Relaxed structures: R-3m RbTbS2(10-14) on R-3 CaPdF6(01-12)

3 cells of RbTbS2(10-14) on 4 of CaPdF6(01-12), with [12-3-1] along [2-1-10]; the film is strained by +3.5% and +2.3% in the plane and −1.0% along its normal. The learned potential PET-MAD placed the film on the substrate, for up to three pairs of terminations. DFT then relaxed up to 6 Å on each side of the interface, with the rest of the substrate held and the rest of the film rigid, and the same atoms of each slab alone.

The interface (20 Ca, 120 F, 20 Pd, 21 Rb, 42 S and 21 Tb atoms), relaxed in r2SCAN+rVV10:
244
Lattice="-10.1161 0 0 -5.058 -11.4085 0 0 0 51.84" pbc="T T F"
F -11.739 -5.73 6.506
F -6.681 -5.73 6.506
F -6.681 -0.025 6.506
F -1.623 -0.025 6.506
F -14.136 -10.83 7.524
F -9.078 -10.83 7.524
F -13.316 -7.752 7.498
F -8.258 -7.752 7.498
F -9.078 -5.125 7.524
F -4.02 -5.125 7.524
F -8.258 -2.047 7.498
F -3.2 -2.047 7.498
Pd -12.595 -6.081 8.139
Pd -7.537 -6.081 8.139
Pd -7.537 -0.377 8.139
Pd -2.479 -0.377 8.139
Ca -10.022 -8.965 8.267
Ca -4.964 -8.965 8.267
Ca -10.022 -3.261 8.267
Ca -4.964 -3.261 8.267
F -11.893 -10.122 8.783
F -6.835 -10.122 8.783
F -11.06 -7.045 8.751
F -6.002 -7.045 8.751
F -11.893 -4.418 8.783
F -6.835 -4.418 8.783
F -6.002 -1.341 8.751
F -0.944 -1.341 8.751
F -8.384 -6.448 9.854
F -3.326 -6.448 9.854
F -8.384 -0.744 9.854
F -3.326 -0.744 9.854
F -9.229 -9.271 10.297
F -4.171 -9.271 10.297
F -9.229 -3.567 10.297
F -4.171 -3.567 10.297
F -10.807 -11.253 11.341
F -5.749 -11.253 11.341
F -11.645 -8.646 11.292
F -6.587 -8.646 11.292
F -10.807 -5.549 11.341
F -5.749 -5.549 11.341
F -6.587 -2.942 11.292
F -1.529 -2.942 11.292
Pd -10.116 -9.58 11.964
Pd -5.058 -9.58 11.964
Ca -12.645 -6.728 11.964
Ca -7.587 -6.728 11.964
Pd -10.116 -3.875 11.964
Pd -5.058 -3.875 11.964
Ca -7.587 -1.023 11.964
Ca -2.529 -1.023 11.964
F -13.63 -10.499 12.624
F -8.572 -10.499 12.624
F -9.428 -7.902 12.576
F -4.369 -7.902 12.576
F -8.572 -4.795 12.624
F -3.514 -4.795 12.624
F -9.428 -2.198 12.576
F -4.369 -2.198 12.576
F -10.971 -9.889 13.648
F -5.913 -9.889 13.648
F -10.971 -4.184 13.648
F -5.913 -4.184 13.648
F -11.79 -7.028 14.042
F -6.732 -7.028 14.042
F -6.732 -1.324 14.042
F -1.674 -1.324 14.042
F -13.334 -9.015 15.114
F -8.276 -9.015 15.114
F -9.131 -6.418 15.067
F -4.073 -6.418 15.067
F -8.276 -3.311 15.114
F -3.218 -3.311 15.114
F -9.131 -0.713 15.067
F -4.073 -0.713 15.067
Ca -10.116 -10.189 15.727
Ca -5.058 -10.189 15.727
Pd -12.645 -7.337 15.727
Pd -7.587 -7.337 15.727
Ca -10.116 -4.485 15.727
Ca -5.058 -4.485 15.727
Pd -7.587 -1.633 15.727
Pd -2.529 -1.633 15.727
F -11.957 -11.364 16.339
F -6.899 -11.364 16.339
F -11.957 -5.659 16.339
F -6.898 -5.659 16.339
F -11.101 -8.257 16.387
F -6.043 -8.257 16.387
F -11.101 -2.553 16.387
F -6.043 -2.553 16.387
F -13.5 -7.646 17.411
F -8.442 -7.646 17.411
F -8.442 -1.942 17.411
F -3.384 -1.942 17.411
F -14.319 -10.49 17.805
F -9.261 -10.49 17.805
F -9.261 -4.786 17.805
F -4.203 -4.786 17.805
F -11.66 -9.879 18.83
F -6.602 -9.879 18.83
F -11.66 -4.175 18.83
F -6.602 -4.175 18.83
F -10.805 -6.772 18.877
F -5.747 -6.772 18.877
F -5.747 -1.068 18.877
F -0.689 -1.068 18.877
Ca -12.624 -7.949 19.389
Pd -10.119 -10.795 19.488
Pd -5.048 -10.794 19.493
Ca -7.582 -7.933 19.485
Pd -10.116 -5.082 19.486
Pd -5.004 -5.13 19.534
Ca -7.545 -2.294 19.496
Ca -2.501 -2.212 19.522
F -9.453 -9.111 20.107
F -9.447 -3.389 20.057
F -3.52 -0.287 20.137
F -8.594 -6.007 20.177
F -4.139 -3.552 20.276
F -8.56 -0.369 20.257
F -4.102 -9.231 20.373
F -3.446 -6.181 20.403
F -5.933 -11.064 21.144
F -10.999 -11.029 21.183
F -10.946 -5.353 21.195
F -5.763 -5.45 21.257
F -6.678 -8.108 21.429
F -6.283 -2.358 21.434
F -1.404 -2.317 21.559
F -8.051 -4.191 22.25
Ca -14.163 -10.85 22.392
Ca -3.943 -5.47 22.698
F -10.644 -8.685 22.777
F -8.436 -1.607 22.767
F -3.4 -1.015 22.795
Pd -7.023 -2.856 23.13
Ca -9.814 -5.261 23.22
F -2.941 -3.59 23.259
Ca -10.254 -10.888 23.359
F -5.096 -9.212 23.402
Pd -6.744 -8.104 23.365
F -8.32 -6.914 23.423
Pd -1.878 -2.018 23.385
F -11.926 -6.347 23.453
F -5.646 -4.1 23.559
F -0.711 -0.5 23.616
F -12.546 -10.545 23.824
F -10.527 -3.127 23.933
F -6.029 -1.503 24.074
F -8.33 -10.29 24.335
F -4.624 -6.545 24.363
Pd -11.256 -7.938 24.458
F -7.853 -3.37 24.77
F -2.369 -1.756 25.25
F -10.498 -9.503 25.432
F -6.818 -8.221 25.38
F -9.93 -5.448 25.386
Rb -8.767 -0.996 25.643
Rb -4.149 -8.598 25.875
Rb -6.515 -5.412 25.938
Tb -8.337 -9.542 26.309
F -11.897 -7.323 26.257
S -3.281 -4.569 27.207
Tb -10.858 -5.649 27.298
S -4.84 -0.566 27.293
Tb -2.299 -2.119 27.459
S -6.383 -10.902 27.597
S -8.638 -7.248 27.711
S -9.973 -3.132 27.709
S -10.24 -10.232 28.339
S -11.002 -5.995 30.127
S -9.329 -10.047 30.206
Rb -12.823 -9.061 30.217
Rb -4.288 -5.287 30.17
S -2.515 -2.128 30.171
Rb -6.037 -1.679 30.154
Tb -6.519 -10.962 30.319
Tb -8.415 -7.035 30.336
Tb -10.085 -3.337 30.381
S -5.911 -8.282 30.552
S -7.555 -4.507 30.562
S -9.147 -0.679 30.586
S -6.737 -10.955 33.108
S -8.423 -7.153 33.108
S -10.109 -3.35 33.108
Rb -10.073 -10.191 33.31
Tb -5.857 -8.294 33.307
Rb -11.759 -6.388 33.31
Tb -7.543 -4.492 33.307
Rb -3.329 -2.585 33.31
Tb -9.229 -0.689 33.307
S -13.407 -9.431 33.511
S -4.977 -5.628 33.511
S -6.663 -1.825 33.511
S -5.839 -8.269 36.073
S -7.525 -4.466 36.073
S -9.211 -0.663 36.073
Rb -7.489 -11.307 36.275
Tb -13.389 -9.411 36.272
Rb -9.175 -7.504 36.275
Tb -4.959 -5.608 36.272
Rb -10.861 -3.701 36.275
Tb -6.645 -1.805 36.272
S -10.823 -10.547 36.475
S -12.509 -6.744 36.475
S -4.079 -2.941 36.475
S -13.371 -9.385 39.038
S -4.941 -5.582 39.038
S -6.628 -1.779 39.038
Tb -10.806 -10.527 39.237
Rb -6.591 -8.62 39.24
Tb -12.492 -6.724 39.237
Rb -8.277 -4.818 39.24
Tb -4.062 -2.921 39.237
Rb -9.963 -1.015 39.24
S -9.925 -7.86 39.44
S -11.611 -4.057 39.44
S -3.181 -0.255 39.44
S -10.798 -10.526 42.02
S -12.484 -6.723 42.02
S -4.054 -2.921 42.02
Rb -14.083 -9.734 42.211
Tb -9.95 -7.875 42.212
Rb -5.653 -5.931 42.211
Tb -11.636 -4.072 42.212
Rb -7.339 -2.128 42.211
Tb -3.206 -0.269 42.212
S -7.355 -8.997 42.298
S -9.041 -5.194 42.298
S -10.727 -1.392 42.298
Tb -7.215 -8.932 44.919
Tb -8.902 -5.129 44.919
Tb -10.588 -1.326 44.919
S -9.811 -7.814 44.951
S -11.497 -4.011 44.951
S -3.067 -0.208 44.951
S -4.799 -10.136 45.324
S -6.485 -6.333 45.324
S -8.171 -2.53 45.324
Rb -11.475 -10.853 45.35
Rb -13.161 -7.05 45.35
Rb -4.731 -3.247 45.35

The strained slab of R-3m RbTbS2(10-14) alone (21 Rb, 42 S and 21 Tb atoms), relaxed in r2SCAN+rVV10:
84
Lattice="-10.1161 0 0 -5.058 -11.4085 0 0 0 32" pbc="T T F"
Rb -5.16 -8.006 6.928
Rb -6.85 -4.202 6.918
Rb -8.537 -0.396 6.927
S -11.832 -8.709 6.966
S -3.396 -4.906 6.956
S -5.081 -1.106 6.953
S -6.815 -11.031 7.329
S -8.503 -7.229 7.327
S -10.187 -3.422 7.328
Tb -9.414 -9.911 7.359
Tb -11.101 -6.108 7.362
Tb -2.667 -2.305 7.36
S -9.273 -9.847 9.98
S -10.96 -6.04 9.983
S -2.53 -2.239 9.981
Tb -6.681 -10.971 10.068
Rb -12.657 -9.103 10.079
Tb -8.364 -7.167 10.068
Rb -4.221 -5.3 10.077
Tb -10.051 -3.363 10.069
Rb -5.91 -1.502 10.075
S -5.832 -8.313 10.259
S -7.517 -4.51 10.258
S -9.203 -0.706 10.26
S -6.707 -10.976 12.839
S -8.393 -7.174 12.839
S -10.079 -3.371 12.839
Rb -10.043 -10.212 13.041
Tb -5.827 -8.315 13.039
Rb -11.729 -6.409 13.041
Tb -7.513 -4.513 13.039
Rb -3.299 -2.606 13.041
Tb -9.199 -0.71 13.039
S -13.377 -9.452 13.242
S -4.947 -5.649 13.242
S -6.633 -1.846 13.242
S -5.809 -8.29 15.804
S -7.495 -4.487 15.804
S -9.181 -0.684 15.804
Rb -7.459 -11.328 16.006
Tb -13.36 -9.432 16.003
Rb -9.145 -7.525 16.006
Tb -4.929 -5.629 16.003
Rb -10.832 -3.723 16.006
Tb -6.615 -1.826 16.003
S -10.793 -10.568 16.206
S -12.479 -6.765 16.206
S -4.049 -2.962 16.206
S -13.342 -9.406 18.769
S -4.912 -5.603 18.769
S -6.598 -1.8 18.769
Tb -10.776 -10.548 18.968
Rb -6.562 -8.642 18.971
Tb -12.462 -6.745 18.968
Rb -8.248 -4.839 18.971
Tb -4.032 -2.942 18.968
Rb -9.934 -1.036 18.971
S -9.896 -7.881 19.171
S -11.582 -4.078 19.171
S -3.152 -0.276 19.171
S -10.768 -10.547 21.751
S -12.454 -6.745 21.751
S -4.024 -2.942 21.751
Rb -14.054 -9.755 21.942
Tb -9.92 -7.896 21.943
Rb -5.624 -5.952 21.942
Tb -11.606 -4.093 21.943
Rb -7.31 -2.149 21.942
Tb -3.176 -0.29 21.943
S -7.326 -9.018 22.029
S -9.012 -5.215 22.029
S -10.698 -1.413 22.029
Tb -7.186 -8.953 24.65
Tb -8.872 -5.15 24.65
Tb -10.558 -1.347 24.65
S -9.782 -7.835 24.683
S -11.468 -4.032 24.683
S -3.038 -0.229 24.683
Rb -11.445 -10.874 25.082
S -4.77 -10.157 25.055
Rb -13.131 -7.071 25.082
S -6.456 -6.354 25.055
Rb -4.701 -3.268 25.082
S -8.142 -2.551 25.055
